Relaxed structures from a DFT study of aniline adsorbed on amorphous SiO2 with 2.1 OSiMe3 and 2.1 OH per nm²

They can include metastable forms and reference structures, such as a clean host or a free molecule. Learned potentials proposed many of the starting structures, and made any amorphous part.

A slab (C15H43NO60Si32), relaxed in r2SCAN+rVV10 with the first 34 atoms held:
151
Lattice="12.0481 0 0 -0.1842 12.0409 0 0 0 35" pbc="T T F"
H 6.495 8.504 5
H 1.397 2.37 5.221
H 5.891 4.253 5.189
H 11.44 11.547 5.236
O 0.269 11.591 5.618
O 0.771 2.226 5.933
O 8.161 3.645 6.092
H 10.633 4.226 6.212
Si 6.606 3.958 6.436
Si 6.571 8.685 6.449
Si 0.771 0.764 6.654
O 7.192 10.182 6.744
H 2.94 4.14 6.884
Si 9.444 3.98 7.027
O 5.941 2.668 7.147
O 7.549 7.546 7.092
O 5.076 8.57 7.086
O 2.237 0.405 7.21
O 6.488 5.182 7.481
O 9.145 0.083 7.704
O 11.695 0.874 7.784
O 9.067 5.368 7.81
O 3.884 10.753 7.875
O 9.703 2.679 7.951
Si 7.654 6.183 7.968
Si 7.948 10.878 8
Si 3.326 0.06 8.346
Si 10.2 1.178 8.301
Si 4.285 9.267 8.312
O 8.806 9.659 8.647
O 2.967 8.441 8.835
O 6.863 11.426 9.101
O 5.329 9.28 9.562
O 2.308 11.819 9.685
Si 3.012 4.294 8.331
O 3.009 5.891 8.463
O 4.47 1.163 8.658
Si 5.363 2.514 8.662
O 4.382 3.745 8.989
O 1.803 3.594 9.157
O 7.307 6.469 9.515
Si 2.854 7.02 9.575
O 6.543 2.61 9.777
O 10.348 1.101 9.906
Si 9.181 9.477 10.22
O 1.417 6.792 10.294
O 10.654 10.036 10.496
O 11.739 3.274 10.57
O 4.141 7.027 10.577
Si 1.307 3.314 10.677
O 9.004 7.97 10.746
Si 7.09 11.503 10.698
O 9.04 3.167 10.767
Si 10.455 2.365 10.934
Si 4.981 8.39 10.916
Si 7.6 2.446 10.997
Si 7.672 7.061 10.966
Si 2.005 0.29 11.136
O 7.944 0.864 11.075
O 8.141 10.351 11.109
O 1.973 1.923 11.22
O 0.317 11.827 11.368
O 6.414 7.952 11.528
O 1.723 4.575 11.646
O 5.816 11.322 11.678
Si 1.19 6.115 11.757
Si 11.388 10.634 11.805
O 3.994 9.238 11.875
O 7.996 5.906 12.019
O 2.754 11.612 12.257
O 10.739 1.831 12.425
O 11.729 6.112 12.36
O 0.208 9.38 12.352
O 7.044 2.816 12.468
O 1.938 7.197 12.734
O 10.305 11.273 12.855
Si 3.369 10.276 12.95
H 7.869 10.241 13.175
Si 1.129 8.491 13.346
Si 5.923 11.336 13.324
Si 10.253 0.737 13.505
Si 8.519 5.718 13.545
O 9.188 4.234 13.581
Si 7.322 1.956 13.841
O 7.159 10.399 13.812
O 6.18 0.797 13.851
O 8.72 1.119 13.861
H 4.269 3.277 13.893
Si 11.276 6.508 13.889
O 9.695 6.829 13.864
O 2.268 9.507 13.87
O 4.565 10.714 13.933
H 4.991 4.873 14.162
H 9.83 4.08 14.281
O 0.072 7.83 14.389
O 7.335 5.908 14.605
H 4.477 7.537 14.641
C 4.526 4.018 14.656
O 11.127 0.823 14.85
O 11.61 5.293 14.893
H 7.198 6.791 15.047
H 6.631 8.882 15.011
H 3.592 4.354 15.115
O 7.089 2.828 15.158
H 10.475 9.697 15.234
H 1.29 11.015 15.527
C 4.412 7.569 15.724
H 2.39 6.876 15.773
N 6.732 8.269 15.816
H 9.066 10.617 15.779
H 4.513 1.069 15.91
Si 5.669 3.278 15.926
C 10.105 10.363 16.015
Si 11.129 11.914 16.207
H 9.848 3.175 16.311
H 0.982 3.118 16.401
C 3.243 7.19 16.367
H 7.422 8.675 16.435
C 0.891 11.549 16.391
H 1.65 0.43 16.505
H 9.038 4.727 16.519
Si 11.498 5.034 16.538
C 5.52 7.969 16.471
C 4.87 1.763 16.673
C 9.899 4.132 16.836
H 1.859 4.578 16.87
H 6.687 5.294 16.933
C 0.931 4.021 17.016
H 10.112 9.805 16.957
H 10.527 7.223 17.103
H 0.236 7.326 17.135
H 5.562 1.222 17.323
H 4.013 2.063 17.284
C 6.124 4.438 17.303
H 1.081 10.93 17.271
C 11.437 6.689 17.394
H 9.634 1.073 17.586
C 10.689 0.809 17.69
H 5.224 4.817 17.795
C 3.163 7.196 17.756
H 11.252 1.729 17.856
H 9.768 3.915 17.9
C 5.439 7.982 17.863
H 0.888 3.715 18.064
H 6.728 3.924 18.055
H 2.252 6.89 18.256
H 6.301 8.29 18.446
H 11.415 6.568 18.48
C 4.268 7.596 18.499
H 10.793 0.19 18.585
H 4.22 7.607 19.581

A slab (C15H43NO60Si32), relaxed in r2SCAN+rVV10 with the first 34 atoms held:
151
Lattice="12.0481 0 0 -0.1842 12.0409 0 0 0 35" pbc="T T F"
H 6.495 8.504 5
H 1.397 2.37 5.221
H 5.891 4.253 5.189
H 11.44 11.547 5.236
O 0.269 11.591 5.618
O 0.771 2.226 5.933
O 8.161 3.645 6.092
H 10.633 4.226 6.212
Si 6.606 3.958 6.436
Si 6.571 8.685 6.449
Si 0.771 0.764 6.654
O 7.192 10.182 6.744
H 2.94 4.14 6.884
Si 9.444 3.98 7.027
O 5.941 2.668 7.147
O 7.549 7.546 7.092
O 5.076 8.57 7.086
O 2.237 0.405 7.21
O 6.488 5.182 7.481
O 9.145 0.083 7.704
O 11.695 0.874 7.784
O 9.067 5.368 7.81
O 3.884 10.753 7.875
O 9.703 2.679 7.951
Si 7.654 6.183 7.968
Si 7.948 10.878 8
Si 3.326 0.06 8.346
Si 10.2 1.178 8.301
Si 4.285 9.267 8.312
O 8.806 9.659 8.647
O 2.967 8.441 8.835
O 6.863 11.426 9.101
O 5.329 9.28 9.562
O 2.308 11.819 9.685
Si 3.018 4.295 8.33
O 3.014 5.891 8.459
O 4.47 1.165 8.662
Si 5.367 2.513 8.668
O 4.388 3.747 8.99
O 1.811 3.592 9.156
O 7.322 6.42 9.533
Si 2.848 7.019 9.572
O 6.537 2.614 9.804
O 10.343 1.095 9.907
Si 9.193 9.478 10.217
O 1.405 6.776 10.278
O 10.666 10.031 10.519
O 11.737 3.264 10.555
O 4.134 7.026 10.575
Si 1.305 3.312 10.672
O 9.015 7.957 10.703
Si 7.094 11.472 10.713
O 9.046 3.163 10.796
Si 10.462 2.353 10.931
Si 4.968 8.395 10.909
Si 7.609 2.423 11.008
Si 7.67 7.085 10.959
Si 2 0.288 11.128
O 7.941 0.847 11.079
O 8.166 10.35 11.093
O 1.968 1.92 11.221
O 0.317 11.82 11.366
O 6.412 7.984 11.49
O 1.703 4.569 11.649
Si 1.171 6.112 11.748
O 5.837 11.293 11.717
Si 11.412 10.612 11.825
O 3.983 9.241 11.864
O 7.959 6.042 12.15
O 2.746 11.603 12.239
O 10.747 1.835 12.429
O 11.712 6.122 12.356
O 0.232 9.355 12.357
O 7.111 2.773 12.515
O 1.954 7.179 12.707
Si 3.362 10.273 12.943
O 10.401 11.271 12.936
Si 1.161 8.463 13.348
Si 5.95 11.23 13.368
Si 10.324 0.743 13.538
Si 8.269 6.41 13.717
O 9.728 7.148 13.782
O 7.084 10.184 13.775
O 6.261 0.693 13.93
O 8.785 1.084 13.909
Si 7.364 1.859 13.853
Si 11.227 6.562 13.866
O 2.283 9.492 13.874
O 4.524 10.734 13.939
H 2.098 0.802 14.023
H 4.22 2.986 13.968
H 6.995 8.274 13.99
H 4.896 4.618 14.051
O 7.169 7.396 14.373
O 0.135 7.794 14.407
H 7.841 10.266 14.441
C 4.486 3.799 14.649
O 8.442 5.101 14.615
H 7.852 4.334 14.686
H 1.73 2.333 14.809
O 11.149 0.892 14.905
O 11.376 5.327 14.874
C 1.9 1.267 14.988
O 7.13 2.833 15.121
H 3.563 4.161 15.11
H 0.013 10.19 15.174
H 9.855 10.439 15.322
H 9.09 8.986 15.502
H 2.806 1.166 15.588
N 8.98 9.993 15.568
Si 0.428 0.541 15.845
Si 5.712 3.259 15.939
C 0.294 10.734 16.076
H 4.984 0.919 16.292
H 10.356 2.88 16.295
H 1.291 10.391 16.358
Si 11.196 5.205 16.524
H 6.497 5.548 16.487
H 9.438 0.372 16.618
H 1.416 4.224 16.73
H 9.081 3.999 16.76
H 9.366 6.839 16.777
C 8.45 10.428 16.802
C 5.156 1.789 16.928
C 10.125 3.739 16.927
H 10.941 7.658 16.892
H 11.652 10.439 16.872
H 1.441 5.966 16.994
C 6.154 4.679 17.054
C 0.88 5.051 17.201
C 10.384 6.759 17.169
H 7.458 8.568 17.208
C 8.658 11.741 17.225
C 0.27 1.277 17.546
H 4.229 2.012 17.465
H 0.362 2.361 17.566
H 5.271 4.98 17.625
C 7.642 9.578 17.556
H 5.912 1.511 17.666
H 6.933 4.404 17.769
H 11.382 0.999 18.032
H 10.248 3.438 17.97
H 1.086 0.863 18.149
H 0.89 4.887 18.282
H 10.312 6.736 18.259
C 8.274 0.143 18.411
H 8.45 1.165 18.73
C 7.07 10.037 18.735
C 7.295 11.337 19.174
H 6.444 9.369 19.315
H 6.85 11.687 20.097

A slab (C15H43NO60Si32), relaxed in r2SCAN+rVV10 with the first 34 atoms held:
151
Lattice="12.0481 0 0 -0.1842 12.0409 0 0 0 35" pbc="T T F"
H 6.495 8.504 5
H 1.397 2.37 5.221
H 5.891 4.253 5.189
H 11.44 11.547 5.236
O 0.269 11.591 5.618
O 0.771 2.226 5.933
O 8.161 3.645 6.092
H 10.633 4.226 6.212
Si 6.606 3.958 6.436
Si 6.571 8.685 6.449
Si 0.771 0.764 6.654
O 7.192 10.182 6.744
H 2.94 4.14 6.884
Si 9.444 3.98 7.027
O 5.941 2.668 7.147
O 7.549 7.546 7.092
O 5.076 8.57 7.086
O 2.237 0.405 7.21
O 6.488 5.182 7.481
O 9.145 0.083 7.704
O 11.695 0.874 7.784
O 9.067 5.368 7.81
O 3.884 10.753 7.875
O 9.703 2.679 7.951
Si 7.654 6.183 7.968
Si 7.948 10.878 8
Si 3.326 0.06 8.346
Si 10.2 1.178 8.301
Si 4.285 9.267 8.312
O 8.806 9.659 8.647
O 2.967 8.441 8.835
O 6.863 11.426 9.101
O 5.329 9.28 9.562
O 2.308 11.819 9.685
Si 3.018 4.295 8.331
O 3.013 5.891 8.46
O 4.47 1.165 8.661
Si 5.367 2.513 8.668
O 4.389 3.747 8.99
O 1.811 3.592 9.157
O 7.32 6.421 9.533
Si 2.847 7.019 9.573
O 6.537 2.611 9.803
O 10.344 1.096 9.907
Si 9.192 9.478 10.218
O 1.403 6.776 10.279
O 10.663 10.032 10.522
O 11.737 3.266 10.557
O 4.133 7.027 10.576
Si 1.305 3.313 10.673
O 9.015 7.957 10.702
Si 7.094 11.473 10.713
O 9.045 3.163 10.798
Si 10.462 2.354 10.933
Si 4.968 8.395 10.909
Si 7.609 2.422 11.008
Si 7.669 7.085 10.958
Si 1.998 0.288 11.127
O 7.944 0.846 11.079
O 8.162 10.347 11.093
O 1.966 1.92 11.221
O 0.315 11.821 11.367
O 6.411 7.984 11.491
O 1.705 4.57 11.649
O 5.836 11.298 11.718
Si 1.172 6.113 11.75
Si 11.408 10.615 11.828
O 3.984 9.242 11.866
O 7.959 6.042 12.149
O 2.745 11.602 12.238
O 10.747 1.836 12.431
O 11.714 6.118 12.363
O 0.227 9.358 12.364
O 7.106 2.772 12.513
O 1.953 7.184 12.706
Si 3.361 10.274 12.944
O 10.394 11.276 12.936
Si 1.159 8.465 13.351
Si 5.949 11.233 13.369
Si 10.32 0.747 13.541
Si 8.272 6.41 13.715
O 9.729 7.151 13.778
O 7.084 10.186 13.773
O 6.262 0.693 13.936
O 8.785 1.099 13.918
Si 7.359 1.864 13.856
H 4.209 2.994 13.935
Si 11.227 6.562 13.871
O 2.281 9.495 13.876
O 4.524 10.735 13.939
H 2.039 0.811 13.99
H 4.901 4.621 13.987
H 6.995 8.27 13.988
O 7.169 7.393 14.372
O 0.136 7.793 14.411
H 7.832 10.277 14.446
C 4.48 3.818 14.6
O 8.45 5.098 14.608
H 7.853 4.338 14.689
O 11.148 0.889 14.909
H 1.791 2.306 14.883
O 11.37 5.332 14.885
C 1.905 1.223 14.989
H 3.558 4.2 15.048
O 7.115 2.844 15.119
H -0.024 10.17 15.194
H 9.833 10.468 15.381
H 2.825 1.032 15.545
H 9.061 9.018 15.557
N 8.951 10.026 15.604
Si 0.422 0.525 15.849
Si 5.691 3.294 15.911
C 0.266 10.718 16.091
H 4.984 0.954 16.307
H 10.354 2.882 16.295
H 6.463 5.596 16.431
H 1.262 10.368 16.371
Si 11.165 5.215 16.533
H 9.425 0.403 16.659
H 9.063 3.981 16.764
H 1.397 4.267 16.772
H 9.315 6.836 16.765
C 8.381 10.479 16.814
C 5.11 1.848 16.922
C 10.111 3.736 16.93
H 10.884 7.666 16.886
H 11.626 10.434 16.892
C 6.128 4.731 17.008
H 1.392 6.008 17.041
C 0.841 5.085 17.237
C 10.331 6.764 17.162
H 7.325 8.645 17.18
C 8.604 11.789 17.242
H 4.154 2.074 17.402
C 0.275 1.277 17.544
C 7.519 9.653 17.534
H 0.369 2.361 17.55
H 5.245 5.032 17.579
H 5.831 1.608 17.706
H 6.911 4.468 17.723
H 11.387 1.008 18.038
H 10.239 3.432 17.972
H 1.091 0.869 18.149
H 0.836 4.917 18.317
H 10.254 6.746 18.252
C 8.178 0.209 18.4
H 8.365 1.227 18.725
C 6.907 10.13 18.684
C 7.145 11.426 19.129
H 6.236 9.481 19.235
H 6.666 11.791 20.029

A slab (C15H43NO60Si32), relaxed in r2SCAN+rVV10 with the first 34 atoms held:
151
Lattice="12.0481 0 0 -0.1842 12.0409 0 0 0 35" pbc="T T F"
H 6.495 8.504 5
H 1.397 2.37 5.221
H 5.891 4.253 5.189
H 11.44 11.547 5.236
O 0.269 11.591 5.618
O 0.771 2.226 5.933
O 8.161 3.645 6.092
H 10.633 4.226 6.212
Si 6.606 3.958 6.436
Si 6.571 8.685 6.449
Si 0.771 0.764 6.654
O 7.192 10.182 6.744
H 2.94 4.14 6.884
Si 9.444 3.98 7.027
O 5.941 2.668 7.147
O 7.549 7.546 7.092
O 5.076 8.57 7.086
O 2.237 0.405 7.21
O 6.488 5.182 7.481
O 9.145 0.083 7.704
O 11.695 0.874 7.784
O 9.067 5.368 7.81
O 3.884 10.753 7.875
O 9.703 2.679 7.951
Si 7.654 6.183 7.968
Si 7.948 10.878 8
Si 3.326 0.06 8.346
Si 10.2 1.178 8.301
Si 4.285 9.267 8.312
O 8.806 9.659 8.647
O 2.967 8.441 8.835
O 6.863 11.426 9.101
O 5.329 9.28 9.562
O 2.308 11.819 9.685
Si 3.012 4.297 8.332
O 3.022 5.894 8.46
O 4.473 1.161 8.66
Si 5.364 2.514 8.665
O 4.379 3.741 8.99
O 1.798 3.61 9.162
O 7.314 6.458 9.519
Si 2.857 7.02 9.574
O 6.537 2.616 9.794
O 10.337 1.098 9.905
Si 9.188 9.471 10.214
O 1.416 6.791 10.281
O 10.667 10.023 10.463
O 11.729 3.263 10.566
O 4.141 7.028 10.579
Si 1.296 3.322 10.679
O 9.01 7.966 10.739
Si 7.097 11.492 10.7
O 9.038 3.165 10.805
Si 10.453 2.352 10.941
Si 4.981 8.389 10.916
Si 7.598 2.434 11.008
Si 7.678 7.06 10.969
Si 1.998 0.302 11.128
O 7.951 0.856 11.06
O 8.151 10.345 11.111
O 1.976 1.934 11.217
O 0.302 11.851 11.331
O 6.418 7.956 11.519
O 1.683 4.583 11.655
Si 1.156 6.128 11.744
O 5.836 11.322 11.703
Si 11.417 10.621 11.76
O 3.989 9.249 11.864
O 8.017 5.922 12.038
O 11.68 6.178 12.303
O 0.288 9.393 12.269
O 2.728 11.613 12.257
O 10.741 1.804 12.426
O 7.05 2.756 12.499
O 1.921 7.184 12.735
O 10.334 11.223 12.828
Si 3.348 10.275 12.94
H 7.828 10.154 13.204
Si 1.131 8.495 13.324
Si 5.916 11.299 13.348
Si 10.278 0.679 13.481
Si 8.442 5.84 13.61
O 8.731 1.012 13.825
Si 7.349 1.864 13.841
O 7.13 10.341 13.846
O 6.18 0.75 13.925
O 9.025 4.354 13.894
Si 11.261 6.544 13.855
O 9.684 6.883 13.873
O 2.27 9.498 13.882
O 4.535 10.718 13.931
O 0.025 7.897 14.344
H 4.199 3.374 14.443
H 5.154 4.87 14.54
H 8.594 3.924 14.648
O 7.197 6.196 14.554
O 11.15 0.747 14.826
O 11.715 5.345 14.803
C 4.697 4.07 15.125
O 7.257 2.765 15.173
H 7.216 6.988 15.164
H 10.447 9.679 15.32
H 7.073 9.081 15.438
H 4.662 9.021 15.609
H 0.432 2.582 15.715
H 1.915 3.533 15.758
H 3.932 4.523 15.762
H 9.015 10.601 15.809
H 1.202 10.881 15.812
C 10.048 10.36 16.074
H 4.827 1.02 16.243
Si 5.975 3.222 16.17
N 7.17 8.37 16.16
Si 11.05 11.925 16.246
C 0.972 3.346 16.277
Si -0.029 4.905 16.366
H 1.579 0.416 16.58
H 8.065 8.48 16.618
C 4.807 8.676 16.625
C 0.79 11.548 16.574
H 9.807 3.847 16.719
H 1.861 6.465 16.663
C 5.29 1.687 16.973
H 7.164 5.221 16.976
H 10.038 9.834 17.034
H 9.766 5.559 17.139
C 6.086 8.328 17.061
H 2.746 8.879 17.142
C 10.371 4.65 17.2
C 0.928 6.269 17.197
H 0.361 7.203 17.222
H 9.455 1.207 17.326
H 1.208 2.95 17.268
C 6.698 4.355 17.449
H 6.071 1.126 17.494
C 3.731 8.595 17.495
H 0.914 11.058 17.544
C 10.478 0.925 17.592
H 4.531 1.955 17.713
H 11.042 1.842 17.765
H 7.449 3.848 18.059
H 5.915 4.727 18.115
H 1.19 6.003 18.224
H 10.476 4.394 18.258
C 6.267 7.887 18.371
H 10.437 0.373 18.534
H 7.258 7.605 18.71
C 3.908 8.155 18.803
C 5.182 7.802 19.233
H 3.064 8.092 19.478
H 5.337 7.46 20.249

A slab (C9H36O60Si32), relaxed in r2SCAN+rVV10 with the first 34 atoms held:
137
Lattice="12.0481 0 0 -0.1842 12.0409 0 0 0 31" pbc="T T F"
H 6.495 8.504 5
H 1.397 2.37 5.221
H 5.891 4.253 5.189
H 11.44 11.547 5.236
O 0.269 11.591 5.618
O 0.771 2.226 5.933
O 8.161 3.645 6.092
H 10.633 4.226 6.212
Si 6.606 3.958 6.436
Si 6.571 8.685 6.449
Si 0.771 0.764 6.654
O 7.192 10.182 6.744
H 2.94 4.14 6.884
Si 9.444 3.98 7.027
O 5.941 2.668 7.147
O 7.549 7.546 7.092
O 5.076 8.57 7.086
O 2.237 0.405 7.21
O 6.488 5.182 7.481
O 9.145 0.083 7.704
O 11.695 0.874 7.784
O 9.067 5.368 7.81
O 3.884 10.753 7.875
O 9.703 2.679 7.951
Si 7.654 6.183 7.968
Si 7.948 10.878 8
Si 3.326 0.06 8.346
Si 10.2 1.178 8.301
Si 4.285 9.267 8.312
O 8.806 9.659 8.647
O 2.967 8.441 8.835
O 6.863 11.426 9.101
O 5.329 9.28 9.562
O 2.308 11.819 9.685
Si 3.015 4.294 8.331
O 3.025 5.891 8.457
O 4.472 1.161 8.659
Si 5.366 2.512 8.666
O 4.381 3.741 8.991
O 1.801 3.604 9.158
O 7.301 6.467 9.514
Si 2.86 7.019 9.569
O 6.538 2.615 9.791
O 10.342 1.098 9.906
Si 9.187 9.475 10.216
O 1.417 6.787 10.274
O 10.669 10.015 10.478
O 11.732 3.27 10.566
O 4.14 7.03 10.579
Si 1.3 3.316 10.675
O 9.003 7.966 10.74
Si 7.091 11.492 10.704
O 9.037 3.165 10.788
Si 10.452 2.357 10.937
Si 4.975 8.397 10.918
Si 7.595 2.44 11.013
Si 7.666 7.069 10.958
Si 2.002 0.292 11.134
O 7.938 0.86 11.076
O 8.156 10.351 11.104
O 1.969 1.925 11.217
O 0.31 11.831 11.351
O 6.408 7.95 11.53
O 1.702 4.578 11.649
Si 1.178 6.122 11.738
O 5.832 11.299 11.699
Si 11.396 10.625 11.785
O 3.982 9.244 11.87
O 7.986 5.913 12.019
O 11.706 6.145 12.315
O 0.228 9.383 12.337
O 2.739 11.612 12.261
O 10.741 1.828 12.429
O 7.056 2.802 12.495
O 1.93 7.193 12.722
O 10.3 11.256 12.823
Si 3.364 10.279 12.956
Si 1.135 8.491 13.339
H 7.907 10.246 13.277
Si 5.938 11.299 13.352
Si 10.262 0.71 13.491
Si 8.502 5.758 13.548
O 9.107 4.267 13.738
O 9.69 6.848 13.839
O 6.191 0.77 13.87
O 8.731 1.081 13.855
Si 7.336 1.921 13.858
Si 11.271 6.528 13.853
O 2.27 9.502 13.882
O 7.143 10.344 13.856
O 4.554 10.713 13.939
H 9.931 4.209 14.238
H 4.056 3.323 14.318
H 5.084 4.759 14.252
O 0.068 7.832 14.375
H 6.807 6.855 14.494
O 7.281 6.023 14.58
O 11.153 0.766 14.825
O 11.588 5.271 14.809
C 4.581 4.064 14.926
O 7.137 2.785 15.187
H 10.487 9.693 15.248
H 3.832 4.628 15.487
H 8.997 10.53 15.7
H 0.409 2.603 15.827
H 1.864 3.589 15.935
H 1.181 10.959 15.88
C 10.032 10.341 15.999
H 4.664 1.05 16.108
Si 5.806 3.253 16.076
Si 10.982 11.923 16.243
C 0.897 3.393 16.401
Si 11.901 4.925 16.416
H 1.479 0.458 16.733
H 9.667 3.872 16.718
H 1.691 6.563 16.673
C 0.714 11.578 16.65
C 5.036 1.747 16.861
H 10.002 9.781 16.939
H 6.891 5.286 16.959
H 9.329 1.201 17.226
C 10.238 4.664 17.211
H 9.64 5.578 17.158
C 0.751 6.356 17.191
H 0.155 7.271 17.17
H 1.081 3.019 17.412
C 6.421 4.405 17.397
H 5.752 1.213 17.491
H 4.193 2.039 17.495
C 10.332 0.911 17.552
H 0.8 11.043 17.599
H 10.889 1.823 17.773
H 7.157 3.906 18.033
H 5.598 4.734 18.037
H 0.989 6.133 18.235
H 10.332 4.393 18.265
H 10.23 0.346 18.482
